Relaxed structures from a DFT study of interstitial Be in Si (Fd-3m)

They can include metastable forms, forms that only their symmetry keeps from distorting, and reference structures, such as a clean host or a free molecule. Many lattices were held, and may come from another functional. Learned potentials proposed many of the starting structures, and made any amorphous part.

A supercell with the defect (1 Be and 216 Si atoms, charge +2), relaxed in r2SCAN:
217
Lattice="16.3327 0 0 0 0 16.3327 0 -16.3327 0" pbc="T T T"
Si 0.679 -15.655 0.68
Si 6.127 -15.652 0.68
Si 11.57 -15.653 0.68
Si 3.413 -12.941 0.671
Si 8.856 -12.94 0.671
Si 14.288 -12.931 0.68
Si 0.67 -10.198 0.671
Si 6.139 -10.221 0.677
Si 11.57 -10.211 0.68
Si 3.389 -7.472 0.678
Si 8.859 -7.496 0.668
Si 14.291 -7.483 0.68
Si 0.671 -4.754 0.671
Si 6.115 -4.752 0.669
Si 11.572 -4.762 0.679
Si 3.399 -2.041 0.68
Si 8.848 -2.038 0.679
Si 14.29 -2.04 0.679
Si 4.762 -14.296 2.044
Si 10.211 -14.293 2.041
Si 15.648 -14.295 2.036
Si 2.002 -11.608 2.004
Si 7.497 -11.579 2.031
Si 12.93 -11.57 2.04
Si 4.765 -8.846 2.025
Si 10.214 -8.844 2.043
Si 15.648 -8.848 2.044
Si 2.032 -6.113 2.031
Si 7.528 -6.083 2
Si 12.931 -6.123 2.039
Si 4.766 -3.397 2.043
Si 10.214 -3.397 2.035
Si 15.65 -3.399 2.041
Si 2.04 -0.68 2.04
Si 7.488 -0.679 2.04
Si 12.931 -0.68 2.04
Si 3.402 -15.657 3.403
Si 8.847 -15.653 3.4
Si 14.29 -15.654 3.404
Si 0.669 -12.942 3.415
Si 6.138 -12.933 3.389
Si 11.569 -12.931 3.4
Si 3.374 -10.236 3.375
Si 8.85 -10.221 3.389
Si 14.287 -10.208 3.403
Si 0.678 -7.472 3.389
Si 6.154 -7.455 3.372
Si 11.574 -7.486 3.402
Si 3.389 -4.761 3.389
Si 8.859 -4.752 3.413
Si 14.291 -4.763 3.4
Si 0.68 -2.042 3.4
Si 6.125 -2.037 3.402
Si 11.571 -2.04 3.404
Si 2.043 -14.297 4.763
Si 7.484 -14.296 4.765
Si 12.93 -14.29 4.764
Si 4.762 -11.586 4.764
Si 10.213 -11.567 4.765
Si 15.646 -11.568 4.763
Si 2.025 -8.848 4.765
Be 4.758 -8.844 4.761
Si 7.502 -8.845 4.762
Si 12.93 -8.847 4.764
Si 4.765 -6.108 4.763
Si 10.214 -6.126 4.761
Si 15.647 -6.127 4.765
Si 2.044 -3.398 4.765
Si 7.485 -3.396 4.761
Si 12.931 -3.404 4.763
Si 4.764 -0.681 4.764
Si 10.207 -0.68 4.763
Si 15.653 -0.681 4.764
Si 0.679 -15.654 6.129
Si 6.124 -15.657 6.125
Si 11.569 -15.653 6.125
Si 3.387 -12.935 6.14
Si 8.856 -12.94 6.115
Si 14.289 -12.932 6.129
Si 0.676 -10.224 6.14
Si 11.573 -10.208 6.125
Si 8.85 -7.472 6.138
Si 14.287 -7.486 6.125
Si 0.67 -4.754 6.115
Si 6.139 -4.76 6.138
Si 11.569 -4.763 6.128
Si 3.403 -2.038 6.125
Si 8.848 -2.041 6.128
Si 14.29 -2.041 6.125
Si 6.15 -10.234 6.151
Si 3.374 -7.458 6.153
Si 4.765 -14.297 7.484
Si 10.211 -14.295 7.491
Si 15.648 -14.295 7.487
Si 2.03 -11.581 7.498
Si 7.522 -11.607 7.523
Si 12.929 -11.571 7.487
Si 4.762 -8.847 7.503
Si 10.213 -8.848 7.484
Si 15.646 -8.846 7.484
Si 2.002 -6.087 7.525
Si 7.497 -6.114 7.496
Si 12.93 -6.123 7.487
Si 4.762 -3.398 7.483
Si 10.211 -3.399 7.486
Si 15.648 -3.399 7.491
Si 2.04 -0.681 7.487
Si 7.487 -0.681 7.487
Si 12.93 -0.681 7.486
Si 3.398 -15.654 8.849
Si 8.848 -15.655 8.848
Si 14.288 -15.655 8.849
Si 11.57 -12.932 8.849
Si 14.289 -10.212 8.849
Si 6.138 -7.472 8.85
Si 11.569 -7.483 8.848
Si 14.288 -4.763 8.848
Si 0.679 -2.04 8.849
Si 6.127 -2.041 8.848
Si 11.57 -2.04 8.848
Si 0.669 -12.941 8.858
Si 6.113 -12.941 8.858
Si 3.387 -10.224 8.851
Si 8.856 -10.198 8.857
Si 0.669 -7.498 8.859
Si 3.413 -4.754 8.857
Si 8.856 -4.755 8.856
Si 2.041 -14.295 10.212
Si 7.491 -14.295 10.212
Si 12.93 -14.293 10.209
Si 4.765 -11.568 10.214
Si 10.211 -11.574 10.211
Si 15.648 -11.57 10.212
Si 2.043 -8.846 10.214
Si 7.484 -8.848 10.213
Si 12.93 -8.847 10.207
Si 4.762 -6.127 10.213
Si 10.211 -6.124 10.21
Si 15.648 -6.119 10.212
Si 2.037 -3.399 10.212
Si 7.487 -3.399 10.21
Si 12.93 -3.401 10.209
Si 4.764 -0.681 10.207
Si 10.21 -0.681 10.209
Si 15.651 -0.68 10.209
Si 0.678 -15.655 11.572
Si 6.123 -15.653 11.57
Si 11.569 -15.653 11.57
Si 3.398 -12.932 11.571
Si 8.847 -12.931 11.572
Si 14.288 -12.932 11.572
Si 0.679 -10.212 11.571
Si 6.124 -10.208 11.573
Si 11.569 -10.208 11.57
Si 3.402 -7.486 11.573
Si 8.847 -7.483 11.569
Si 14.29 -7.488 11.57
Si 0.679 -4.763 11.572
Si 6.127 -4.763 11.569
Si 11.57 -4.763 11.57
Si 3.403 -2.041 11.57
Si 8.848 -2.04 11.57
Si 14.29 -2.042 11.57
Si 4.764 -14.29 12.93
Si 10.21 -14.292 12.93
Si 15.651 -14.293 12.93
Si 2.04 -11.57 12.931
Si 7.487 -11.57 12.93
Si 12.93 -11.57 12.93
Si 4.764 -8.847 12.93
Si 10.207 -8.846 12.929
Si 15.653 -8.847 12.931
Si 2.04 -6.124 12.93
Si 7.488 -6.123 12.929
Si 12.931 -6.123 12.929
Si 4.764 -3.404 12.929
Si 10.21 -3.4 12.928
Si 15.651 -3.401 12.93
Si 2.041 -0.681 12.93
Si 7.488 -0.68 12.929
Si 12.931 -0.68 12.93
Si 3.402 -15.654 14.291
Si 8.848 -15.653 14.29
Si 14.29 -15.653 14.291
Si 0.679 -12.932 14.29
Si 6.127 -12.931 14.291
Si 11.57 -12.932 14.29
Si 3.403 -10.208 14.288
Si 8.848 -10.211 14.29
Si 14.29 -10.208 14.291
Si 0.68 -7.483 14.291
Si 6.125 -7.486 14.287
Si 11.571 -7.487 14.289
Si 3.399 -4.763 14.29
Si 8.848 -4.762 14.288
Si 14.29 -4.763 14.29
Si 0.679 -2.041 14.29
Si 6.123 -2.04 14.29
Si 11.57 -2.041 14.291
Si 2.037 -14.295 15.648
Si 7.487 -14.293 15.649
Si 4.762 -11.567 15.647
Si 10.211 -11.569 15.649
Si 15.648 -11.574 15.649
Si 2.044 -8.848 15.647
Si 7.485 -8.844 15.646
Si 4.767 -6.126 15.646
Si 10.214 -6.118 15.646
Si 15.65 -6.124 15.649
Si 2.042 -3.399 15.649
Si 7.493 -3.397 15.646
Si 12.932 -3.4 15.65
Si 10.21 -0.679 15.65
Si 12.93 -14.292 15.651
Si 12.931 -8.846 15.653
Si 4.764 -0.68 15.653
Si 15.651 -0.681 15.651
